Relaxed surfaces of Pr2Ni7 (R-3m)

Miller indices refer to the conventional cell with roughly a = 5.0 Å, c = 36.8 Å. A slab's termination, or an adsorbate's site, needn't be the most stable one. Unless it was free, the lattice is the bulk crystal's, which may come from another functional.

A (0001) slab (28 Ni and 8 Pr atoms, net moment 9.4 μB), relaxed in r2SCAN:
36
Lattice="4.9915 0 0 0 8.6456 0 0 0 27.7318" pbc="T T F"
Ni 0 8.622 8.11
Pr 2.496 1.429 8.311
Pr 0 5.768 8.385
Ni 0 1.461 9.944
Ni 1.251 3.617 9.952
Ni 3.741 3.617 9.952
Ni 2.496 5.754 9.978
Ni 1.258 7.908 9.971
Ni 3.733 7.908 9.971
Ni 0 0.012 11.902
Ni 0 2.888 11.879
Ni 2.496 4.312 11.893
Ni 2.496 7.202 11.897
Pr 2.496 1.439 11.979
Pr 0 5.767 12
Ni 0 1.441 13.866
Ni 1.247 3.6 13.863
Ni 3.744 3.6 13.863
Ni 2.496 5.764 13.866
Ni 1.247 7.927 13.868
Ni 3.744 7.927 13.868
Pr 0 5.76 15.732
Pr 2.496 1.443 15.753
Ni 0 2.87 15.829
Ni 2.496 4.326 15.835
Ni 2.496 7.216 15.839
Ni 0 8.639 15.852
Ni 0 1.421 17.787
Ni 1.258 3.62 17.761
Ni 3.733 3.62 17.761
Ni 2.496 5.773 17.754
Ni 1.251 7.91 17.779
Ni 3.741 7.91 17.779
Pr 0 5.759 19.347
Pr 2.496 1.453 19.421
Ni 0 2.906 19.622

A (0001) slab (14 Ni and 4 Pr atoms, net moment 5 μB), relaxed in r2SCAN with the first 9 atoms held:
18
Lattice="4.9915 0 0 -2.4958 4.3228 0 0 0 27.0033" pbc="T T F"
Ni 0 0 11.898
Ni 0 2.882 11.877
Pr 2.496 1.441 12.021
Ni 0 1.441 13.866
Ni -1.248 3.602 13.866
Ni 1.248 3.602 13.866
Pr 2.496 1.441 15.711
Ni 0 2.882 15.834
Ni 0 0 15.855
Ni 0 0 8.112
Pr 2.496 1.441 8.235
Ni 0 1.452 9.962
Ni -1.239 3.597 9.962
Ni 1.239 3.597 9.962
Ni 0 1.444 17.769
Ni -1.245 3.601 17.769
Ni 1.245 3.601 17.769
Pr 2.496 1.441 19.269
